Relaxed structures: amorphous SiO2/HfO2 with an oxide layer of 75% Ge and 25% Hg

Each slab has the added oxide between SiO2 below and HfO2 above. Learned potentials melted, quenched and relaxed it. DFT then relaxed only its middle, for up to 12 steps.

A slab (Ge6Hf24Hg2O110Si24), relaxed in r2SCAN:
166
Lattice="10.5 0 0 0 10.5 0 0 0 29" pbc="T T F"
O 3.506 0.895 5.119
O 6.03 0.002 5.246
O 8.492 1.073 5.347
O 0.724 1.404 5.269
O 3.828 8.836 5.558
Si 4.524 10.298 5.782
Si 2.151 1.126 6.002
Si 9.848 1.529 6.126
O 1.508 7.546 6.119
Si 7.138 0.727 6.192
O 4.62 3.964 6.231
O 7.426 4.479 6.175
O 1.972 4.996 6.328
O 9.909 5.659 6.409
O 9.697 3.078 6.533
Si 2.565 8.672 6.602
O 1.912 10.171 6.724
O 6.497 2.115 6.762
Si 6.124 3.7 6.834
Si 0.924 6.165 6.793
O 2.488 2.455 6.898
Si 3.104 3.962 6.898
Si 8.919 4.444 6.881
O 4.598 0.019 7.42
O 9.974 0.565 7.439
O 7.571 10.186 7.375
O 3.237 8.404 8.076
Si 8.942 10.105 8.258
O 6.092 4.233 8.377
O 3.309 4.565 8.363
O 0.801 6.593 8.362
O 8.658 4.427 8.5
O 9.435 8.549 8.492
Si 4.135 9.627 8.705
Si 0.041 7.675 9.295
Si 7.332 4.21 9.395
O 5.13 8.582 9.462
O 9.212 0.269 9.741
O 3.575 0.09 9.889
O 1.403 3.556 9.919
Si 2.894 4.19 9.899
O 7.482 2.754 10.108
O 0.984 8.734 10.118
O 7.144 9.65 10.252
O 4.076 3.174 10.442
O 7.204 5.336 10.521
O 9.761 6.843 10.454
Si 5.931 8.779 10.829
O 2.972 5.457 10.946
Si 8.418 10.225 11.03
Hg 10.354 3.574 11.207
Si 3.754 10.426 11.521
O 6.32 7.451 11.622
Si 7.499 2.451 11.701
Si 1.169 9.096 11.699
Si 9.557 7.477 11.94
O 8.857 8.937 11.896
O 5.187 9.776 11.863
O 8.076 0.957 12.01
Si 4.407 2.755 11.976
Si 7.058 6.064 11.957
O 2.704 9.324 12.05
O 0.437 0.009 12.109
O 5.987 2.483 12.249
O 3.621 1.352 12.254
O 8.563 3.478 12.405
O 0.524 7.84 12.536
Si 3.033 5.288 12.571
O 8.56 6.425 12.644
O 3.883 3.934 12.934
O 1.518 4.914 13.083
O 6.476 5.15 13.101
O 3.691 6.625 13.196
O 0.582 2.406 13.356
Ge 0.345 0.714 13.718
Ge 0.894 3.854 14.349
Hf 7.924 4.606 14.44
O 9.367 0.285 14.629
Si 3.562 7.316 14.687
O 3.946 8.942 14.736
Hg 7.419 0.646 14.935
O 9.896 4.498 14.862
O 1.943 6.931 14.873
O 1.322 0.164 15.025
O 6.961 3.217 15.474
O 2.123 3.476 15.532
O 5.504 0.864 15.572
O 7.564 6.07 15.601
O 4.529 6.566 15.719
Ge 4.894 9.766 16.003
O 10.194 8.478 16.238
Ge 1.142 7.5 16.286
O 6.24 8.723 16.312
Hf 10.485 0.134 16.583
O 9.653 1.991 16.762
Hf 6.213 6.798 16.792
O 2.572 8.273 16.898
Ge 2.287 2.793 17.139
Hf 6.049 3.066 17.205
O 4.009 2.707 17.417
O 1.582 1.23 17.493
O 0.548 6.519 17.63
O 5.521 4.903 17.667
O 8.599 9.961 17.694
O 4.32 10.1 17.714
O 0.979 3.743 18.059
O 8.154 3.835 18.086
Ge 9.74 2.966 18.235
O 7.847 6.959 18.233
O 0.741 9.579 18.281
Hf 9.595 8.15 18.362
Hf 3.431 8.333 18.59
O 6.367 1.663 18.721
O 5.081 7.224 18.67
Hf 8.017 0.271 19.408
Hf 4.668 0.695 19.44
O 9.838 1.553 19.38
Hf 1.059 5.479 19.41
O 2.658 6.738 19.441
Hf 1.303 0.585 19.522
Hf 4.497 5.43 19.466
Hf 8.162 5.413 19.473
O 2.949 1.638 19.71
O 9.867 6.68 19.786
O 9.848 4.186 19.875
O 2.843 4.357 19.93
O 6.307 4.625 20.039
O 9.438 9.409 20.017
O 2.899 9.652 19.979
O 6.267 9.855 19.958
O 1.056 0.293 21.601
O 4.551 0.291 21.605
O 8.055 0.292 21.607
O 1.058 5.542 21.597
O 4.543 5.543 21.598
O 8.047 5.541 21.593
O 1.057 3.015 21.8
O 4.554 3.015 21.798
O 8.059 3.016 21.795
O 1.051 8.267 21.793
O 4.55 8.266 21.799
O 8.052 8.266 21.79
Hf 2.805 4.133 22.086
Hf 6.304 4.132 22.079
Hf 9.808 4.13 22.082
Hf 2.8 9.383 22.086
Hf 6.302 9.383 22.089
Hf 9.803 9.383 22.085
Hf 1.057 1.544 23.189
Hf 4.556 1.546 23.189
Hf 8.057 1.549 23.189
Hf 1.051 6.797 23.183
Hf 4.548 6.794 23.183
Hf 8.05 6.796 23.178
O 6.298 5.503 23.548
O 9.801 5.505 23.549
O 2.803 0.252 23.561
O 6.305 0.253 23.562
O 9.81 0.253 23.559
O 2.807 2.695 23.616
O 6.308 2.695 23.609
O 9.806 2.696 23.616
O 2.801 5.503 23.559
O 2.797 7.946 23.613
O 6.303 7.943 23.611
O 9.798 7.945 23.61

A slab (Ge6Hf24Hg2O110Si24), relaxed in r2SCAN:
166
Lattice="10.5 0 0 0 10.5 0 0 0 29" pbc="T T F"
O 4.682 3.587 5.241
O 3.889 1.062 5.325
O 5.248 6.187 5.318
O 7.399 4.626 5.353
O 4.439 8.883 5.415
O 2.062 2.992 5.677
Si 5.783 4.693 5.736
O 0.279 1.008 5.757
O 9.86 3.636 5.929
Si 3.622 2.554 5.964
O 8.658 9.953 6.013
O 9.553 6.292 6.087
Si 5.192 7.603 6.113
Si 4.602 10.347 6.122
Si 0.587 2.57 6.249
O 6.201 0.14 6.29
Si 8.778 4.847 6.253
O 6.732 8.081 6.39
O 0.325 8.695 6.524
Si 10.162 10.208 6.555
Si 7.301 9.563 6.792
Si 10.303 7.266 7.178
O 5.727 4.439 7.328
O 4.367 7.405 7.483
O 3.867 2.398 7.583
O 4.069 10.345 7.667
O 8.222 4.952 7.8
O 1.017 6.368 7.794
O 0.714 2.523 7.865
O 10.142 0.188 8.109
O 9.318 7.638 8.422
O 7.586 9.566 8.395
Si 6.739 4.906 8.486
Si 4.22 1.172 8.609
Si 10.347 1.604 8.876
O 8.693 2.009 8.942
O 5.829 1.371 8.965
Si 4.479 6.776 8.956
O 3.22 5.75 9.136
O 5.972 6.152 9.144
Si 1.672 6.254 9.283
Si 8.451 8.582 9.411
Si 7.176 2.124 9.551
O 6.788 3.708 9.573
O 3.265 1.188 9.87
O 0.709 5.18 10.017
O 1.797 7.673 10.134
O 4.354 7.905 10.129
O 0.404 1.693 10.354
O 7.287 7.993 10.384
O 9.599 8.901 10.557
O 7.259 1.576 11.086
Si 3.06 8.187 11.081
O 8.715 4.904 11.178
Si 10.329 5.103 11.382
Si 3.326 0.844 11.454
O 3.043 9.747 11.534
Si 0.657 2.163 11.887
O 4.75 1.334 12.022
O 0.065 6.601 12.003
Si 7.077 7.773 11.973
Si 9.937 8.104 11.966
O 0.403 3.752 12.117
O 2.184 1.714 12.198
Si 6.231 1.932 12.29
O 6.466 6.304 12.269
Ge 7.449 4.834 12.438
O 3.117 7.271 12.408
O 6.251 3.543 12.468
O 8.514 7.904 12.725
O 6.298 9.047 12.674
O 10.176 1.281 12.835
O 0.298 9.162 12.821
O 6.776 1.178 13.631
Si 10.437 10.455 13.732
O 8.323 4.789 13.892
Ge 7.066 10.01 13.921
Ge 3.014 7.198 14.152
O 8.941 10.155 14.486
O 3.491 5.498 14.731
O 1.115 0.137 14.757
O 1.481 7.078 14.916
O 4.181 8.246 14.913
Hg 5.381 5.668 15.499
O 6.819 9.458 15.543
O 0.073 4.594 15.744
Hf 8.609 4.743 15.852
Hf 1.771 5.367 16.082
O 7.225 6.254 16.072
O 3.127 1.552 16.231
Ge 1.578 0.793 16.331
O 7.68 3.129 16.307
Ge 8.443 9.601 16.276
O 9.241 8.139 16.657
O 0.205 1.827 16.761
Hg 3.884 8.541 16.912
O 2.623 4.143 17.434
O 1.56 9.868 17.352
O 8.478 0.267 17.548
O 5.412 3.575 17.726
O 1.552 6.454 17.756
O 5.42 1.037 17.941
O 8.957 5.708 17.872
Hf 7.054 2.31 18.002
Hf 3.777 2.402 17.995
O 5.37 6.237 17.977
Hf 7.148 7.088 18.062
O 6.309 8.868 18.235
Hf 10.37 7.432 18.384
Ge 0.221 2.239 18.504
O 1.934 1.662 18.616
O 8.999 2.721 18.595
O 3.646 9.08 18.878
O 8.591 8.18 19.175
O 0.455 3.776 19.381
Hf 5.33 4.87 19.431
Hf 2.136 5.035 19.363
Hf 5.382 10.171 19.408
Hf 2.017 10.251 19.36
O 0.394 8.975 19.493
Hf 8.945 10.07 19.515
O 7.054 3.623 19.588
Hf 8.925 4.559 19.563
O 3.65 3.652 19.669
O 0.004 0.93 19.832
O 7.226 0.682 19.886
O 7.183 6.095 19.891
O 0.111 6.161 19.946
O 3.764 0.858 19.962
O 3.655 6.178 19.992
O 1.93 4.958 21.585
O 5.429 4.957 21.585
O 8.924 4.959 21.588
O 1.939 10.208 21.582
O 5.441 10.207 21.586
O 8.935 10.21 21.582
O 1.932 2.237 21.775
O 5.433 2.236 21.782
O 8.932 2.24 21.779
O 1.933 7.486 21.779
O 5.435 7.487 21.782
O 8.934 7.487 21.78
Hf 0.182 1.125 22.061
Hf 3.682 1.123 22.065
Hf 7.183 1.123 22.069
Hf 0.182 6.373 22.068
Hf 3.683 6.374 22.066
Hf 7.182 6.372 22.07
Hf 1.93 3.709 23.169
Hf 5.429 3.711 23.171
Hf 8.929 3.709 23.172
Hf 1.936 8.961 23.167
Hf 5.438 8.96 23.172
Hf 8.936 8.96 23.169
O 0.175 5.005 23.542
O 3.678 5.008 23.543
O 7.173 5.005 23.546
O 0.185 10.256 23.535
O 3.687 10.259 23.543
O 7.189 10.256 23.545
O 0.182 2.562 23.592
O 3.677 2.565 23.591
O 7.181 2.563 23.596
O 0.187 7.814 23.596
O 3.685 7.817 23.591
O 7.187 7.813 23.597

A slab (Ge6Hf24Hg2O110Si24), relaxed in r2SCAN:
166
Lattice="10.5 0 0 0 10.5 0 0 0 29" pbc="T T F"
O 6.951 3.549 5.132
O 6.337 0.711 5.202
O 4.456 2.57 5.503
O 8.089 6.135 5.458
O 9.718 8.455 5.515
Si 6.037 2.273 5.643
O 7.079 8.586 5.684
O 1.895 8.942 5.666
O 0.237 0.528 5.809
Si 8.378 7.651 6.05
O 2.039 2.406 6.139
Si 7.242 4.876 6.104
Si 0.393 9.435 6.108
Si 6.135 9.835 6.123
O 3.613 6.975 6.194
O 4.548 9.423 6.173
O 5.799 5.492 6.498
Si 3.227 8.515 6.521
O 9.952 2.892 6.63
Si 0.662 1.818 6.715
Si 3.451 2.865 6.758
O 3.433 4.455 7.04
Si 4.321 5.8 7.064
O 6.229 2.314 7.241
O 8.01 4.345 7.449
O 8.595 7.397 7.637
O 6.647 10.227 7.621
O 0.296 9.447 7.721
Si 8.977 3.139 7.913
O 2.76 8.645 8.095
Si 6.831 1.205 8.242
O 3.767 2.085 8.176
O 0.946 1.65 8.326
O 8.358 1.677 8.344
O 4.397 6.359 8.56
Si 1.286 8.733 8.783
O 0.512 7.299 8.959
Si 9.37 7.462 9.076
O 9.849 3.451 9.257
O 5.958 1.427 9.576
Si 4.401 1.895 9.678
Si 0.319 2.211 9.716
O 8.706 6.187 9.798
Si 3.673 6.353 10.015
O 9.179 8.877 9.956
O 2.541 5.189 10.109
O 1.192 9.652 10.109
O 2.824 7.667 10.377
O 9.99 1.037 10.495
O 4.161 3.292 10.472
O 1.523 2.785 10.62
Si 10.207 9.937 10.705
O 3.845 0.837 10.813
O 7.307 4.021 10.917
Si 2.695 3.85 10.962
Si 8.242 5.381 11.1
O 4.832 6.197 11.129
Hg 3.645 8.805 11.749
O 9.567 5.029 11.962
O 7.321 6.394 11.977
O 10.286 9.636 12.29
Si 4.282 1.027 12.419
Ge 6.606 3.369 12.443
Si 5.779 6.171 12.446
O 5.623 1.935 12.509
O 2.679 4.093 12.573
O 4.57 10.051 13.046
O 5.651 4.68 13.106
O 2.975 1.615 13.195
O 8.019 3.108 13.418
O 5.463 7.338 13.472
O 0.557 2.946 13.59
Si 2.157 2.954 13.635
Hf 9.57 4.251 13.707
O 8.429 8.474 13.931
Ge 9.699 9.668 13.903
O 2.946 7.947 14.195
O 9.264 0.771 14.38
O 0.503 6.041 14.644
O 8.524 5.552 14.89
Ge 1.513 7.44 14.947
O 0.551 9.058 14.945
Ge 8.136 7.236 15.114
Hf 4.774 8.392 15.063
O 2.484 3.171 15.199
O 6.882 1.204 15.62
Si 8.487 1.294 15.758
O 6.612 7.489 15.945
O 4.531 10.187 15.928
O 9.024 2.711 16.375
O 9.104 7.454 16.6
O 1.593 7.066 16.667
O 4.135 7.544 16.671
Hg 1.088 10.373 16.669
O 9.034 0.108 16.788
Si 2.392 3.067 16.808
Hf 10.368 5.761 16.768
Hf 5.291 1.179 16.873
O 3.951 2.659 17.151
O 1.433 4.322 17.282
O 1.548 1.805 17.592
O 8.53 5.155 17.69
Hf 7.392 6.879 17.928
Ge 3.013 7.46 17.968
O 6.888 2.001 18.093
O 5.908 5.643 18.059
O 7.03 8.993 18.192
O 2.07 8.977 18.293
Hf 8.537 3.284 18.414
O 0.043 6.434 18.57
Hf 8.566 10.302 18.691
O 3.06 5.832 18.773
O 4.951 0.444 18.89
O 9.523 1.5 19.13
O 4.326 7.84 19.343
O 9.953 9.121 19.307
O 10.254 3.832 19.41
Hf 0.88 2.09 19.632
Hf 1.204 5.361 19.647
Hf 5.021 5.743 19.739
Hf 5.736 9.19 19.695
Hf 5.799 2.231 19.798
O 4.704 3.798 19.892
Ge 1.101 9 19.851
O 6.844 7.184 20.009
O 7.396 3.506 20.134
O 1.68 0.19 20.197
O 7.203 0.204 20.233
O 2.095 3.575 20.228
O 1.729 7.381 20.294
O 0.728 1.986 21.82
O 5.977 1.987 21.826
O 0.728 5.487 21.821
O 5.977 5.486 21.827
O 0.729 8.986 21.822
O 5.978 8.986 21.826
O 3.255 1.982 22.022
O 8.503 1.982 22.022
O 3.255 5.482 22.02
O 8.504 5.483 22.021
O 3.257 8.982 22.018
O 8.506 8.981 22.022
Hf 2.143 0.232 22.305
Hf 7.393 0.231 22.311
Hf 2.143 3.732 22.305
Hf 7.392 3.732 22.31
Hf 2.143 7.232 22.304
Hf 7.392 7.232 22.31
Hf 4.728 1.98 23.411
Hf 9.98 1.981 23.406
Hf 4.727 5.481 23.41
Hf 9.979 5.481 23.407
Hf 4.728 8.98 23.409
Hf 9.98 8.98 23.408
O 0.775 0.235 23.778
O 3.583 0.231 23.833
O 6.024 0.233 23.783
O 8.835 0.231 23.834
O 0.775 3.733 23.777
O 3.583 3.732 23.833
O 6.024 3.733 23.785
O 8.835 3.732 23.833
O 0.776 7.234 23.779
O 3.582 7.231 23.832
O 6.024 7.235 23.784
O 8.835 7.231 23.835

A slab (Ge6Hf24Hg2O110Si24), relaxed in r2SCAN:
166
Lattice="10.5 0 0 0 10.5 0 0 0 29" pbc="T T F"
O 7.549 8.555 5.221
O 9.002 6.321 5.402
O 10.416 8.448 5.357
O 5.518 10.246 5.565
O 6.22 2.295 5.752
Si 8.935 7.883 5.762
O 3.552 1.296 5.862
O 8.865 1.651 5.945
O 2.024 6.709 6.014
O 2.268 9.375 5.974
O 0.997 1.225 6.09
Si 5.123 1.172 6.242
O 8.237 4.099 6.212
O 0.493 4.634 6.16
Si 1.264 8.144 6.261
Si 6.49 9.203 6.299
Si 9.44 5.14 6.43
Si 2.34 0.419 6.496
Si 7.66 2.62 6.464
Si 10.136 1.412 6.915
Si 1.809 5.321 6.881
O 3.163 4.462 7.183
O 5.609 8.139 7.155
O 7.305 10.165 7.348
O 8.773 8.165 7.37
O 9.89 0.076 7.794
O 0.75 8.021 7.81
O 5.156 1.197 7.88
O 10.246 2.674 7.944
O 9.471 5.821 7.908
O 2.434 0.303 8.106
O 7.465 2.416 8.068
Si 8.641 9.618 8.072
O 1.423 5.681 8.434
O 5.323 3.706 8.58
Si 4.047 4.688 8.575
O 4.529 6.225 8.586
Si 0.167 6.698 8.606
Si 5.025 7.752 8.631
Si 6.013 2.256 8.777
O 3.753 8.69 9.047
Si 2.842 9.957 9.394
Si 10.168 2.756 9.636
O 8.354 9.485 9.639
O 6.256 7.793 9.692
O 3.304 4.586 9.994
O 10.213 7.146 10.045
O 0.886 3.699 10.1
O 1.484 9.572 10.197
O 3.71 0.47 10.301
O 0.124 1.341 10.306
O 6.213 1.752 10.312
O 8.781 3.362 10.284
Si 7.292 8.688 10.566
O 6.615 5.084 10.923
Si 2.209 3.924 10.96
Si 0.766 0.138 11.204
O 6.288 9.715 11.29
Si 8.017 4.344 11.4
Si 9.588 6.958 11.521
O 3.036 2.7 11.586
O 8.202 7.826 11.597
Si 6.275 0.796 11.654
Si 3.417 1.159 11.733
O 9.167 5.43 11.764
Hg 5.077 5.908 11.997
O 10.043 10.037 12.037
O 2.025 0.477 12.249
O 1.837 4.823 12.215
O 4.862 1.043 12.496
O 7.617 1.001 12.505
O 0.325 7.284 12.523
O 7.643 3.547 12.737
O 3.268 6.98 12.997
Ge 9.142 0.499 13.221
Ge 1.592 6.217 13.165
O 10.255 1.84 13.566
Hg 2.565 8.604 14.265
Si 7.494 3.715 14.351
O 8.848 9.94 14.533
O 5.932 3.502 14.748
O 8.232 5.107 14.738
O 1.184 6.02 14.803
O 8.279 2.506 15.121
Ge 10.025 2.351 15.272
O 1.261 9.688 15.299
O 3.359 0.891 15.732
Hf 9.781 5.827 15.817
O 9.661 7.756 15.808
Hf 4.827 2.247 15.924
O 0.209 3.824 15.9
Ge 9.929 9.512 15.912
O 10.467 0.931 16.22
O 3.255 3.439 16.431
O 6.252 0.873 16.492
Hf 1.974 0.465 17.051
O 8.627 9.843 17.199
Hf 1.868 4.168 17.549
O 8.564 5.375 17.463
O 3.016 9.165 17.548
Ge 7.536 0.708 17.625
O 0.516 5.957 17.605
O 5.493 2.916 17.724
O 3.025 6.053 17.666
O 0.466 9.294 17.663
O 8.316 2.393 17.792
O 5.915 9.046 17.842
O 6.013 6.013 17.939
O 1.066 2.331 18.004
Hf 7.103 4.139 18.225
Hf 1.818 7.64 18.166
Ge 6.684 7.604 18.421
O 3.231 0.851 18.686
O 8.331 7.628 19.015
Hf 4.364 9.498 19.14
Hf 9.873 2.398 19.239
O 3.146 4.042 19.216
Hf 9.64 5.806 19.216
Hf 9.567 9.473 19.198
O 8.116 0.419 19.315
Hf 4.364 2.38 19.335
Hf 4.266 5.846 19.264
O 0.402 4.2 19.641
O 3.156 7.679 19.617
O 8.398 4.164 19.683
O 0.33 7.609 19.689
O 0.219 0.594 19.757
O 5.466 0.655 19.777
O 5.666 4.208 19.792
O 5.603 7.598 19.831
O 4.425 2.398 21.399
O 9.678 2.401 21.39
O 4.427 5.895 21.399
O 9.678 5.894 21.389
O 4.431 9.395 21.397
O 9.681 9.393 21.389
O 1.705 2.389 21.591
O 6.952 2.394 21.594
O 1.705 5.889 21.593
O 6.954 5.892 21.595
O 1.708 9.39 21.588
O 6.955 9.392 21.59
Hf 0.595 0.639 21.873
Hf 5.842 0.642 21.883
Hf 0.592 4.14 21.876
Hf 5.84 4.144 21.884
Hf 0.595 7.639 21.874
Hf 5.843 7.643 21.883
Hf 3.176 2.389 22.983
Hf 8.43 2.393 22.977
Hf 3.177 5.889 22.983
Hf 8.431 5.891 22.978
Hf 3.178 9.389 22.981
Hf 8.431 9.391 22.975
O 9.725 0.645 23.343
O 9.725 7.641 23.346
O 2.031 0.637 23.405
O 4.473 0.642 23.355
O 7.286 0.642 23.404
O 2.03 4.137 23.406
O 4.471 4.144 23.358
O 7.283 4.142 23.408
O 9.724 4.145 23.35
O 2.031 7.641 23.405
O 4.473 7.641 23.354
O 7.285 7.644 23.405

A slab (Ge6Hf24Hg2O110Si24), relaxed in r2SCAN:
166
Lattice="10.5 0 0 0 10.5 0 0 0 29" pbc="T T F"
O 5.884 4.93 5.217
O 6.747 2.186 5.303
O 7.482 9.965 5.37
O 4.007 6.961 5.502
O 6.456 7.503 5.515
O 4.28 2.982 5.666
O 2.08 8.963 5.71
O 2.395 1.121 5.785
O 1.597 6.34 5.839
Si 5.82 3.424 5.873
O 1.711 3.65 5.869
Si 5.43 6.338 5.945
Si 7.099 0.85 6.17
Si 2.645 7.499 6.191
O 8.898 7.745 6.228
Si 7.484 8.54 6.181
Si 2.865 2.581 6.306
O 9.919 5.189 6.289
Si 1.023 4.974 6.481
Si 1.762 10.338 6.54
O 0.201 0.15 6.87
O 5.765 0.5 7.069
Si 9.241 6.435 7.118
O 8.332 1.097 7.19
O 6.34 3.605 7.414
O 5.428 6.012 7.56
O 7.07 8.876 7.729
O 7.943 5.783 7.809
O 2.886 7.628 7.796
O 3.097 2.569 7.906
Si 9.657 0.679 8
O 2.472 10.2 7.984
O 1.308 4.886 8.082
Si 6.574 5.019 8.197
O 10.321 6.966 8.239
Si 6.027 9.979 8.32
Si 3.154 8.936 8.718
O 10.076 2.051 8.794
O 4.735 9.194 8.848
Si 0.512 5.778 9.195
O 9.398 10.072 9.156
Si 3.146 2.698 9.506
O 6.543 0.282 9.588
O 10.018 4.574 9.71
O 6.424 4.985 9.794
O 3.975 1.367 9.992
Si 0.051 3.055 9.965
O 1.671 2.877 10.131
O 4.034 3.946 10.117
O 2.586 8.797 10.23
O 1.305 6.356 10.434
Si 5.516 1.123 10.499
O 6.241 2.548 10.565
Si 5.553 3.99 10.714
Si 9.565 9.944 10.762
O 0.622 10.324 11.143
O 9.34 8.358 11.152
O 9.901 2.715 11.387
O 8.602 0.491 11.581
Si 1.863 9.367 11.563
O 5.4 0.373 11.896
Hg 2.497 5.934 12.075
O 5.624 4.342 12.286
Si 8.957 1.889 12.376
O 2.977 10.022 12.52
Ge 10.039 7.69 12.631
O 1.215 8.223 12.556
O 7.771 2.878 12.901
Si 4.264 0.336 13.031
O 10.067 6.07 13.347
O 3.733 1.818 13.468
Si 6.657 3.903 13.501
O 9.873 1.471 13.625
O 8.911 8.47 13.72
O 7.076 5.298 14.176
Hg 3.808 5.926 14.282
O 5.064 10.323 14.31
O 5.886 3.088 14.691
Ge 4.352 2.374 15.004
Ge 10.295 5.938 15.144
Ge 9.089 9.208 15.249
O 8.315 0.282 15.262
Ge 10.084 1.226 15.338
O 1.26 1.881 15.295
O 0.825 4.556 15.321
O 6.301 8.214 15.349
O 3.194 3.609 15.472
O 0.657 7.403 15.504
O 0.194 9.981 15.6
Hf 6.892 6.452 15.828
Si 1.635 3.311 15.899
Hf 5.376 9.731 16.115
O 8.888 5.562 16.159
O 4.903 5.917 16.178
O 3.619 8.896 16.192
O 4.462 1.31 16.427
O 8.572 8.143 16.512
O 9.456 2.147 16.664
Hf 1.729 8.723 16.652
O 1.675 3.105 17.533
O 7.145 10.368 17.537
O 2.152 0.065 17.799
O 2.239 7.003 17.757
O 7.143 3.473 17.904
O 7.06 6.413 17.859
Hf 3.941 5.913 17.971
Hf 3.348 1.837 18.132
O 4.13 3.766 18.108
Hf 8.184 1.665 18.18
O 0.258 8.731 18.155
Hf 8.656 5.067 18.295
O 0.18 5.205 18.29
Hf 8.583 8.814 18.405
O 4.887 7.58 18.621
O 9.43 0.145 18.987
O 9.444 3.186 19.123
O 9.32 7.005 19.128
Hf 0.838 6.938 19.323
Hf 5.769 3.437 19.437
Hf 0.844 3.616 19.368
Hf 0.938 10.345 19.386
O 4.695 1.711 19.471
Ge 6.222 6.819 19.577
O 5.029 5.389 19.659
O 1.843 1.759 19.799
O 2.013 5.25 19.943
O 7.228 8.373 19.855
O 7.235 1.861 19.952
O 7.434 5.262 19.991
O 1.864 8.69 20.014
O 0.772 3.465 21.581
O 6.023 3.464 21.575
O 0.775 6.963 21.571
O 6.026 6.965 21.569
O 0.776 10.477 21.571
O 6.027 10.475 21.573
O 3.297 3.464 21.775
O 8.548 3.468 21.778
O 3.297 6.961 21.759
O 8.548 6.969 21.766
O 3.301 10.468 21.762
O 8.551 10.471 21.769
Hf 2.185 8.715 22.048
Hf 2.181 1.715 22.061
Hf 7.433 1.719 22.063
Hf 2.18 5.212 22.06
Hf 7.433 5.217 22.058
Hf 7.435 8.719 22.056
Hf 4.766 6.962 23.148
Hf 4.768 3.462 23.158
Hf 10.017 3.467 23.164
Hf 10.017 6.968 23.153
Hf 4.767 10.464 23.152
Hf 10.02 10.469 23.156
O 0.809 1.714 23.535
O 6.057 1.716 23.532
O 0.807 5.219 23.532
O 6.056 5.216 23.524
O 0.808 8.719 23.515
O 6.056 8.716 23.52
O 3.617 1.71 23.587
O 8.869 1.717 23.592
O 3.618 5.218 23.584
O 8.867 5.223 23.586
O 3.618 8.712 23.573
O 8.87 8.718 23.584
